Relaxed crystal structures

NpPuAs3Te (P21/m), relaxed in r2SCAN:
{"group": "P2_1/m", "cell": {"a": 4.103, "b": 4.044, "c": 17.635, "beta": 91.3}, "sites": [["Np", "2e", 0.2443, 0.25, 0.4015], ["Pu", "2e", 0.2365, 0.25, 0.8692], ["As", "2e", 0.2485, 0.25, 0.5658], ["As", "2e", 0.6965, 0.25, 0.7385], ["As", "2e", 0.6986, 0.25, 0.2674], ["Te", "2e", 0.2557, 0.25, 0.0656]]}
